Relaxed structures: In0.25Ga0.75As/In0.6875Ga0.3125P on In0.25Ga0.75As(001)

Each layer is strained to the substrate's lattice, and an alloy is one quasirandom cell.

A superlattice of the two layers (As24Ga23In25P24), relaxed in r2SCAN:
96
Lattice="8.1459 0 0 0 8.1459 0 0 0 34.4739" pbc="T T T"
In 8.109 0.006 0.749
Ga 8.108 4.063 0.692
Ga 4.117 0.005 0.774
Ga 4.105 4.063 0.751
As 2.019 4.064 2.026
As 2.13 0.005 2.136
As 6.12 4.058 2.195
As 6.026 0.011 2.302
In 2.044 6.078 3.65
Ga 6.096 6.085 3.619
In 2.044 2.065 3.665
Ga 6.095 2.057 3.671
As 8.052 2.036 5.147
As 4.184 6.093 5.12
As 8.032 6.106 5.102
As 4.162 2.047 5.165
Ga 4.122 4.09 6.503
Ga 8.09 4.091 6.502
Ga 4.124 8.123 6.509
Ga 8.092 8.124 6.506
As 2.044 4.159 7.796
As 2.033 8.052 7.827
As 6.095 4.073 7.93
As 6.111 8.144 7.962
In 2.053 2.051 9.315
Ga 6.096 2.057 9.318
Ga 2.053 6.085 9.295
Ga 6.099 6.088 9.312
As 8.137 6.009 10.658
As 4.09 6.103 10.722
As 4.183 2.039 10.815
As 8.039 2.14 10.753
Ga 4.135 8.122 12.144
Ga 4.119 4.094 12.162
Ga 8.085 4.101 12.192
In 8.089 8.121 12.16
As 2.045 4.08 13.461
As 2.142 8.143 13.497
As 6.077 4.101 13.674
As 6.009 8.123 13.712
In 2.075 2.038 15.057
Ga 6.061 2.032 15.069
In 2.077 6.112 15.073
Ga 6.062 6.117 15.118
As 8.05 2.022 16.47
As 8.058 6.127 16.5
As 4.161 1.957 16.602
As 4.155 6.193 16.633
Ga 4.109 0.012 18.095
In 8.121 0.012 18.113
In 4.101 4.065 18.103
In 8.115 4.064 18.056
P 2.157 0.012 19.469
P 5.996 0.02 19.528
P 2.024 4.067 19.52
P 6.121 4.057 19.579
In 2.078 2.04 21.021
In 2.081 6.112 20.998
In 6.075 6.112 21.006
In 6.072 2.039 21.069
P 8.143 6.124 22.43
P 0.014 2.029 22.486
P 4.062 2.147 22.605
P 4.087 6.008 22.551
In 4.09 8.129 23.942
In 8.125 8.126 23.945
Ga 4.086 4.102 23.965
In 8.128 4.1 23.951
P 2.143 4.177 25.323
P 6 4.076 25.401
P 2.035 8.046 25.377
P 6.107 0.002 25.455
In 2.068 2.042 26.708
Ga 6.07 2.034 26.72
Ga 2.073 6.112 26.703
Ga 6.077 6.114 26.71
P 0.006 6.087 27.93
P 8.045 2.057 28.017
P 4.072 6.208 28.04
P 4.167 1.934 28.126
In 4.085 4.094 29.451
In 8.135 4.098 29.489
Ga 4.091 8.122 29.476
In 8.138 8.121 29.451
P 2.059 4.074 30.934
P 6.089 4.092 30.943
P 2.138 8.14 30.854
P 6.017 8.118 30.863
In 2.086 2.023 32.401
In 6.07 2.021 32.359
In 2.086 6.118 32.412
In 6.071 6.118 32.408
P 8.129 2.111 33.816
P 8.137 6.03 33.842
P 4.103 2.025 33.951
P 4.095 6.117 33.977
